Relaxed surfaces of NaCa3Si6Ru6Dy2 (P4mm)

Miller indices refer to the conventional cell with roughly a = 4.2 Å, c = 20.4 Å. A slab's termination, or an adsorbate's site, needn't be the most stable one. Unless it was free, the lattice is the bulk crystal's, which may come from another functional.

A (001) slab (3 Ca, 2 Dy, 1 Na, 6 Ru and 6 Si atoms), relaxed in r2SCAN with the first 10 atoms held:
18
Lattice="4.2091 0 0 0 4.2091 0 0 0 33.3656" pbc="T T F"
Ru 2.105 0 12.266
Ru 0 2.105 12.266
Si 0 0 13.356
Dy 2.105 2.105 14.59
Si 0 0 15.837
Ru 2.105 0 16.98
Ru 0 2.105 16.98
Si 2.105 2.105 18.151
Dy 0 0 18.994
Ca 2.105 2.105 21.363
Na 2.105 2.105 7.494
Ca 0 0 10.027
Si 2.105 2.105 11.184
Si 0 0 22.354
Ru 2.105 0 23.505
Ru 0 2.105 23.505
Si 2.105 2.105 24.613
Ca 0 0 25.652

A (001) slab (3 Ca, 2 Dy, 1 Na, 6 Ru and 6 Si atoms), relaxed in r2SCAN with the first 10 atoms held:
18
Lattice="4.2091 0 0 0 4.2091 0 0 0 33.3624" pbc="T T F"
Dy 2.105 2.105 12.235
Si 0 0 13.482
Ru 2.105 0 14.625
Ru 0 2.105 14.625
Si 2.105 2.105 15.796
Dy 0 0 16.639
Ca 2.105 2.105 19.008
Si 0 0 20.008
Ru 2.105 0 21.143
Ru 0 2.105 21.143
Ca 0 0 7.739
Si 2.105 2.105 8.804
Ru 2.105 0 9.901
Ru 0 2.105 9.901
Si 0 0 10.996
Si 2.105 2.105 22.227
Ca 0 0 23.335
Na 2.105 2.105 25.856

A (101) slab (9 Ca, 6 Dy, 3 Na, 18 Ru and 18 Si atoms), relaxed in r2SCAN with the first 22 atoms held:
54
Lattice="4.2091 0 0 0 20.8074 0 0 0 28.5817" pbc="T T F"
Ru 0 3.196 12.012
Si 0 13.51 11.993
Ru 2.105 14.622 12.223
Dy 2.105 5.472 12.482
Ca 0 16.774 12.668
Ru 0 7.813 12.966
Si 2.105 8.96 13.202
Ca 0 0.576 13.62
Ca 2.105 12.105 13.852
Ru 2.105 2.77 14.073
Si 0 3.838 14.293
Ru 0 14.196 14.284
Si 2.105 15.261 14.504
Si 0 6.268 14.795
Ru 2.105 7.387 15.027
Na 2.105 18.651 15.204
Dy 0 9.359 15.434
Si 2.105 1.281 15.914
Ru 0 2.344 16.134
Si 0 12.659 16.115
Ru 2.105 13.77 16.345
Dy 2.105 4.621 16.604
Si 2.105 3.446 7.614
Ru 0 4.333 7.984
Dy 2.105 6.473 8.51
Ru 0 8.731 8.969
Si 2.105 9.802 9.108
Ca 0 1.701 9.342
Ca 2.105 13.048 9.567
Ru 2.105 3.724 9.957
Ru 0 15.106 10.245
Si 0 4.773 10.273
Si 2.105 16.123 10.408
Si 0 7.162 10.717
Na 2.105 19.291 10.802
Ru 2.105 8.247 10.95
Dy 0 10.27 11.258
Si 2.105 2.135 11.766
Ca 0 15.877 16.838
Ru 0 6.986 17.069
Si 2.105 8.101 17.302
Ca 2.105 11.122 17.942
Ca 0 20.705 17.877
Ru 2.105 2.01 18.127
Si 0 3.049 18.4
Ru 0 13.233 18.401
Si 2.105 14.286 18.692
Si 0 5.431 18.943
Ru 2.105 6.541 19.029
Na 2.105 17.612 19.419
Dy 0 8.298 19.63
Si 0 11.551 20.143
Ru 2.105 12.624 20.371
Ca 0 14.534 21.003

A (100) slab (9 Ca, 6 Dy, 3 Na, 18 Ru and 18 Si atoms), relaxed in r2SCAN with the first 18 atoms held:
54
Lattice="4.2091 0 0 0 20.3772 0 0 0 25.8628" pbc="T T F"
Ca 0 2.327 11.879
Ru 2.105 4.567 11.879
Si 0 5.658 11.879
Si 0 8.139 11.879
Ru 2.105 9.282 11.879
Dy 0 11.296 11.879
Si 0 14.665 11.879
Ru 2.105 15.8 11.879
Ca 0 17.998 11.879
Si 2.105 3.482 13.984
Ru 0 4.567 13.984
Dy 2.105 6.892 13.984
Ru 0 9.282 13.984
Si 2.105 10.453 13.984
Ca 2.105 13.664 13.984
Ru 0 15.8 13.984
Si 2.105 16.887 13.984
Na 2.105 20.349 13.984
Ca 0 2.614 7.531
Ca 0 17.696 7.549
Si 0 8.19 7.647
Dy 0 11.127 7.552
Si 0 5.755 7.724
Si 0 14.515 7.702
Ru 2.105 15.601 7.715
Ru 2.105 4.683 7.758
Ru 2.105 9.304 7.791
Na 2.105 20.361 9.572
Ca 2.105 13.576 9.749
Si 2.105 16.826 9.727
Si 2.105 3.498 9.755
Ru 0 4.579 9.799
Dy 2.105 6.94 9.767
Ru 0 9.324 9.799
Si 2.105 10.471 9.808
Ru 0 15.743 9.767
Si 0 5.708 16.034
Ru 2.105 9.279 16.048
Ru 2.105 4.616 16.082
Si 0 8.167 16.065
Dy 0 11.333 16.146
Si 0 14.651 16.125
Ru 2.105 15.788 16.089
Ca 0 18.03 16.085
Ca 0 2.379 16.219
Dy 2.105 6.944 17.987
Ru 0 4.692 18.142
Ru 0 9.368 18.092
Si 2.105 10.455 18.142
Ru 0 15.909 18.126
Si 2.105 16.936 18.152
Si 2.105 3.684 18.25
Ca 2.105 13.732 18.364
Na 2.105 20.191 18.489

A (211) slab (18 Ca, 12 Dy, 6 Na, 36 Ru and 36 Si atoms), relaxed in r2SCAN with the first 40 atoms held:
108
Lattice="9.4119 0 0 -3.7648 20.464 0 0 0 26.4509" pbc="T T F"
Dy 0.941 14.034 11.199
Ca 7.53 2.889 11.283
Ru 5.647 11.654 11.419
Si 0.941 10.488 11.527
Ca 3.765 18.667 11.716
Ca 0.941 7.29 11.822
Ru -0.941 16.435 11.922
Ru 5.647 5.164 12.018
Si 3.765 15.349 12.023
Si 0.941 4.081 12.118
Si 3.765 12.879 12.251
Na 0.941 0.634 12.437
Ru -0.941 11.74 12.356
Dy 3.765 9.735 12.541
Si -2.824 17.603 12.76
Si 3.765 6.381 12.851
Ru 1.882 16.522 12.86
Ru -0.941 5.25 12.956
Dy 6.588 14.207 13.073
Ca 3.765 3.062 13.158
Ru 1.882 11.827 13.293
Si 6.588 10.661 13.401
Ca 0 18.84 13.591
Ca 6.588 7.463 13.696
Ru 4.706 16.608 13.797
Ru 1.882 5.337 13.893
Si 0 15.522 13.897
Si 6.588 4.254 13.993
Si 0 13.052 14.125
Ru 4.706 11.914 14.23
Na 6.588 0.807 14.311
Dy 0 9.909 14.416
Si 2.824 17.776 14.634
Si 0 6.554 14.726
Ru -1.882 16.695 14.734
Ru 4.706 5.424 14.83
Dy 2.824 14.38 14.948
Ca 0 3.235 15.032
Ru -1.882 12 15.168
Si 2.824 10.834 15.275
Si -0.939 10.011 7.934
Ru 3.92 11.335 7.91
Ca -1.009 6.825 8.018
Ca 1.824 17.869 7.957
Ru -2.798 15.937 8.323
Ru 3.818 4.801 8.423
Si 1.672 14.863 8.392
Na 8.326 0.498 8.453
Si 8.372 3.679 8.451
Si 1.966 12.503 8.508
Dy 1.985 9.534 8.624
Ru 6.608 11.128 8.763
Si 4.733 17.104 8.961
Si 1.954 6.066 9.094
Ca 1.898 2.876 9.236
Ru -0.057 16.127 9.177
Ru 6.575 4.819 9.251
Dy 4.748 13.812 9.327
Ru 0.051 11.427 9.514
Ca 4.758 7.094 9.722
Ca -1.926 18.368 9.702
Si 4.688 10.198 9.764
Ru 2.839 16.179 9.998
Ru 0.038 5.008 10.07
Si -1.897 15.087 10.234
Si 4.681 3.851 10.302
Si -1.866 12.634 10.321
Na 4.715 0.507 10.366
Ru 2.837 11.562 10.517
Dy 7.511 9.498 10.725
Si 7.518 6.201 10.924
Si 0.94 17.42 10.854
Ru 5.631 16.327 10.995
Ru 2.811 5.102 11.088
Ca 2.86 7.698 15.454
Ca 5.656 19.003 15.461
Si 5.649 15.692 15.72
Ru 0.943 16.769 15.668
Ru 7.553 5.524 15.762
Si 2.816 4.514 15.944
Si 5.66 13.234 15.934
Ru 0.936 12.104 16.134
Na 2.834 0.923 16.399
Dy 5.671 10.083 16.367
Si 5.702 6.834 16.516
Si -0.926 17.971 16.485
Ru 3.743 16.851 16.66
Ru 0.905 5.738 16.774
Dy -0.949 14.533 16.796
Ca 5.628 3.497 16.99
Ru 3.784 12.173 17.013
Si -0.956 11.042 17.171
Ru -2.792 16.887 17.495
Ru 3.791 5.922 17.576
Si 1.821 15.794 17.637
Ca 1.832 18.888 17.644
Si 8.421 4.687 17.774
Ca -1.014 7.8 17.808
Ru 6.435 12.157 17.814
Si 2.001 13.417 17.767
Dy 1.973 10.368 18.043
Na 8.539 0.988 18.258
Si 2.023 7.24 18.283
Dy 4.754 14.803 18.283
Ru -0.196 16.795 18.296
Si 4.846 18.079 18.32
Ru 6.45 5.759 18.401
Ca 1.962 4.186 18.834

A (113) slab (12 Ca, 8 Dy, 4 Na, 24 Ru and 24 Si atoms), relaxed in r2SCAN with the first 24 atoms held:
72
Lattice="5.9526 0 0 2.9763 22.2476 0 0 0 27.133" pbc="T T F"
Ca 2.976 21.99 11.785
Si 2.976 0.8 12.249
Si 2.976 15.468 12.177
Si 5.953 8.38 12.321
Ca 5.953 16.484 12.622
Dy 2.976 9.152 12.659
Si 5.953 2.793 13.122
Ru 4.464 13.874 13.103
Ru 7.441 13.874 13.103
Ru 1.488 6.71 13.214
Ru 4.464 6.71 13.214
Dy 2.976 3.924 13.617
Ca 5.953 11.321 13.609
Na 2.976 18.638 13.566
Ru 1.488 1.197 14.047
Ru 4.464 1.197 14.047
Si 2.976 12.237 14.011
Si 5.953 5.066 14.118
Ca 5.953 20.795 14.511
Si 5.953 14.273 14.903
Si 2.976 7.185 15.047
Si 2.976 21.853 14.975
Ca 2.976 15.29 15.348
Dy 5.953 7.957 15.385
Si 5.953 5.136 7.746
Dy 2.976 6.118 8.462
Ru 1.497 3.609 8.672
Ru 4.456 3.609 8.672
Si 5.953 7.236 8.838
Ca 2.976 1.076 8.973
Si 5.953 2.023 9.503
Si 5.953 16.635 9.563
Si 2.976 9.642 9.689
Ca 2.976 17.481 9.756
Dy 5.953 10.243 9.925
Si 2.976 3.968 10.444
Ru 4.48 15.095 10.447
Ru 7.425 15.095 10.447
Ru 1.506 7.946 10.462
Ru 4.447 7.946 10.462
Ca 2.976 12.601 10.622
Na 5.953 19.689 10.749
Dy 5.953 5.037 10.9
Ru 1.478 2.364 11.317
Ru 4.475 2.364 11.317
Si 5.953 13.445 11.258
Si 2.976 6.25 11.421
Si 2.976 1.617 15.842
Ru 4.456 12.657 15.833
Ru 7.449 12.657 15.833
Ru 1.489 5.528 15.913
Ru 4.464 5.528 15.913
Ca 2.976 10.068 16.295
Dy 5.953 2.818 16.429
Si 5.953 10.908 16.641
Na 5.953 17.553 16.648
Ru 1.438 0.083 16.732
Ru 4.514 0.083 16.732
Si 2.976 3.866 16.811
Ca 2.976 19.842 17.381
Si 5.953 20.824 17.569
Si 2.976 12.93 17.683
Si 5.953 6.011 17.76
Ca 5.953 13.858 18.116
Dy 2.976 6.56 18.275
Ru 4.487 11.301 18.441
Ru 7.418 11.301 18.441
Ru 1.448 4.352 18.488
Ru 4.505 4.352 18.488
Na 2.976 16.03 19.011
Ca 5.953 8.903 19.286
Si 2.976 9.726 19.283

A (210) slab (18 Ca, 12 Dy, 6 Na, 36 Ru and 36 Si atoms), relaxed in r2SCAN with the first 36 atoms held:
108
Lattice="9.4119 0 0 0 20.3772 0 0 0 25.6931" pbc="T T F"
Na 2.824 0.028 11.435
Si 2.824 3.49 11.435
Ru 7.53 4.577 11.435
Ca 2.824 6.713 11.435
Si 2.824 9.924 11.435
Ru 7.53 11.095 11.435
Dy 2.824 13.485 11.435
Ru 7.53 15.81 11.435
Si 2.824 16.896 11.435
Ca 5.647 2.38 12.376
Ru 0.941 4.577 12.376
Si 5.647 5.712 12.376
Dy 5.647 9.081 12.376
Ru 0.941 11.095 12.376
Si 5.647 12.238 12.376
Si 5.647 14.719 12.376
Ru 0.941 15.81 12.376
Ca 5.647 18.05 12.376
Na 8.471 0.028 13.317
Si 8.471 3.49 13.317
Ru 3.765 4.577 13.317
Ca 8.471 6.713 13.317
Si 8.471 9.924 13.317
Ru 3.765 11.095 13.317
Dy 8.471 13.485 13.317
Ru 3.765 15.81 13.317
Si 8.471 16.896 13.317
Ca 1.882 2.38 14.258
Ru 6.588 4.577 14.258
Si 1.882 5.712 14.258
Dy 1.882 9.081 14.258
Ru 6.588 11.095 14.258
Si 1.882 12.238 14.258
Si 1.882 14.719 14.258
Ru 6.588 15.81 14.258
Ca 1.882 18.05 14.258
Na 0.83 0.062 7.462
Ca 0.869 6.599 7.61
Si 0.803 16.805 7.721
Si 0.825 3.395 7.77
Ru 5.695 4.543 7.822
Si 0.907 9.846 7.766
Ru 5.752 11.069 7.881
Ru 5.805 15.633 7.875
Dy 0.833 13.475 8.081
Ca 3.777 17.742 8.374
Ca 3.768 2.549 8.469
Dy 3.852 9.228 8.451
Si 3.831 5.743 8.603
Si 3.836 12.214 8.62
Ru 8.456 4.487 8.654
Ru 8.493 10.926 8.699
Si 3.82 14.641 8.655
Ru 8.437 15.728 8.657
Ca 6.637 6.712 9.331
Na 6.57 0.017 9.389
Ru 1.915 4.594 9.48
Ru 1.919 11.081 9.512
Dy 6.58 13.462 9.541
Ru 1.899 15.76 9.504
Si 6.564 3.428 9.602
Si 6.572 9.84 9.632
Si 6.581 16.926 9.573
Si 9.4 5.716 10.44
Ca 9.41 2.355 10.542
Ru 4.693 4.6 10.502
Dy 9.377 9.043 10.524
Ru 4.703 11.089 10.525
Si 9.405 12.192 10.497
Si 9.402 14.692 10.533
Ru 4.699 15.806 10.509
Ca 9.405 18.032 10.478
Ca 4.743 6.778 15.094
Dy 4.745 13.474 15.134
Ru 0.019 4.595 15.194
Si 4.706 9.927 15.192
Ru 0.02 11.072 15.187
Ru 0.024 15.815 15.186
Si 4.712 16.872 15.234
Si 4.7 3.555 15.273
Na 4.669 0.041 15.416
Si 7.579 5.822 16.072
Si 7.551 12.233 16.078
Si 7.548 14.662 16.052
Ca 7.5 2.451 16.223
Ru 2.787 4.69 16.222
Ru 2.801 11.109 16.174
Ru 2.799 15.76 16.19
Dy 7.525 9.102 16.29
Ca 7.542 17.93 16.319
Ru 5.671 4.804 17.033
Ru 5.644 11.085 17.026
Dy 0.9 13.474 16.999
Ru 5.686 15.742 17.029
Si 0.888 3.568 17.116
Si 0.925 9.906 17.076
Si 0.915 16.8 17.131
Na 1.053 0.076 17.342
Ca 0.871 6.655 17.437
Ru 8.327 4.564 17.844
Ru 8.419 11.056 17.839
Si 3.9 6.032 17.868
Dy 3.844 9.215 17.906
Si 3.918 14.604 17.932
Ru 8.49 15.626 17.884
Si 3.872 12.246 17.95
Ca 3.864 2.858 18.099
Ca 3.848 17.688 18.081

A (112) slab (12 Ca, 8 Dy, 4 Na, 24 Ru and 24 Si atoms), relaxed in r2SCAN with the first 28 atoms held:
72
Lattice="5.9526 0 0 0 21.2288 0 0 0 26.4362" pbc="T T F"
Ca 0 17.276 11.13
Si 2.976 6.978 11.223
Ru 1.488 3.132 11.65
Ru 4.464 3.132 11.65
Na 2.976 19.533 11.789
Si 0 9.199 11.871
Ru 1.488 14.749 11.942
Ru 4.464 14.749 11.942
Dy 2.976 10.008 12.108
Ca 0 0.564 12.45
Si 2.976 1.673 12.773
Ca 0 12.282 12.772
Ru 1.488 7.658 12.972
Ru 4.464 7.658 12.972
Si 2.976 13.242 13.052
Si 0 3.762 13.384
Dy 2.976 4.946 13.73
Si 0 15.375 13.676
Ca 2.976 16.441 13.987
Si 0 6.143 14.079
Ru 1.488 2.298 14.506
Ru 4.464 2.298 14.506
Na 0 18.698 14.646
Si 2.976 8.365 14.728
Ru 1.488 13.914 14.799
Ru 4.464 13.914 14.799
Dy 0 9.174 14.965
Ca 2.976 20.959 15.307
Si 0 5.38 7.768
Si 0 17.047 8.096
Ca 2.976 17.96 8.241
Dy 2.976 6.457 8.325
Si 0 7.618 8.557
Na 0 20.331 8.735
Ru 1.51 3.985 8.865
Ru 4.442 3.985 8.865
Si 2.976 10.126 9.103
Ru 1.494 15.658 9.179
Ru 4.459 15.658 9.179
Dy 0 10.746 9.253
Ca 2.976 1.433 9.534
Ca 2.976 13.182 9.672
Si 0 2.519 9.901
Ru 1.504 8.539 10.076
Ru 4.448 8.539 10.076
Si 0 14.11 10.162
Si 2.976 4.6 10.571
Dy 0 5.707 10.882
Si 2.976 16.289 10.888
Si 0 0.757 15.566
Ca 2.976 11.399 15.598
Ru 1.49 6.831 15.801
Ru 4.463 6.831 15.801
Si 0 12.279 15.824
Si 2.976 2.932 16.235
Dy 0 4.209 16.648
Si 2.976 14.431 16.593
Si 2.976 5.294 16.907
Ca 0 15.48 16.927
Ru 1.427 1.498 17.277
Ru 4.525 1.498 17.277
Si 0 7.557 17.568
Ru 1.458 12.918 17.557
Ru 4.494 12.918 17.557
Na 2.976 17.904 17.683
Dy 2.976 8.162 18.011
Ca 0 20.364 18.208
Si 2.976 0.141 18.329
Ru 1.446 6.002 18.501
Ru 4.506 6.002 18.501
Si 2.976 11.471 18.597
Ca 0 10.635 18.691

A (102) slab (9 Ca, 6 Dy, 3 Na, 18 Ru and 18 Si atoms), relaxed in r2SCAN with the first 21 atoms held:
54
Lattice="4.2091 0 0 0 22.0476 0 0 0 28.2391" pbc="T T F"
Ru 2.105 6.972 11.83
Ru 0 1.811 11.975
Ru 0 13.799 12.373
Dy 0 8.833 12.599
Si 2.105 14.804 12.789
Dy 2.105 3.959 12.862
Ca 0 20.984 13.064
Ru 0 6.168 13.775
Ru 2.105 1.007 13.92
Si 0 11.947 13.885
Na 2.105 18.004 14.11
Si 2.105 7.25 14.222
Si 0 2.015 14.336
Ru 2.105 12.996 14.319
Ca 0 15.027 15.158
Si 0 4.308 15.284
Ca 2.105 10.218 15.448
Si 2.105 21.248 15.45
Ru 2.105 5.365 15.72
Ru 0 0.204 15.865
Ru 0 12.192 16.264
Si 2.105 2.824 7.695
Ru 0 3.641 8.213
Ca 0 0.817 9.067
Dy 2.105 5.631 9.134
Ru 2.105 2.698 10.049
Ru 0 7.81 9.997
Si 0 13.802 10.016
Na 2.105 19.713 10.236
Si 2.105 8.812 10.332
Si 0 3.674 10.549
Ru 2.105 14.653 10.472
Ca 2.105 11.827 11.293
Ca 0 16.642 11.322
Si 0 5.938 11.431
Si 2.105 0.806 11.537
Dy 0 7.274 16.486
Si 2.105 13.207 16.689
Dy 2.105 2.358 16.761
Ca 0 19.519 17.084
Ru 0 4.604 17.648
Si 0 10.268 17.737
Ru 2.105 21.518 17.757
Na 2.105 16.402 17.894
Si 2.105 5.688 18.088
Si 0 0.434 18.216
Ru 2.105 11.34 18.182
Ca 0 13.331 19.046
Si 0 2.667 19.141
Ru 2.105 3.772 19.457
Ca 2.105 8.587 19.454
Ru 0 10.586 20.1
Dy 0 5.208 20.402
Si 2.105 11.526 20.512
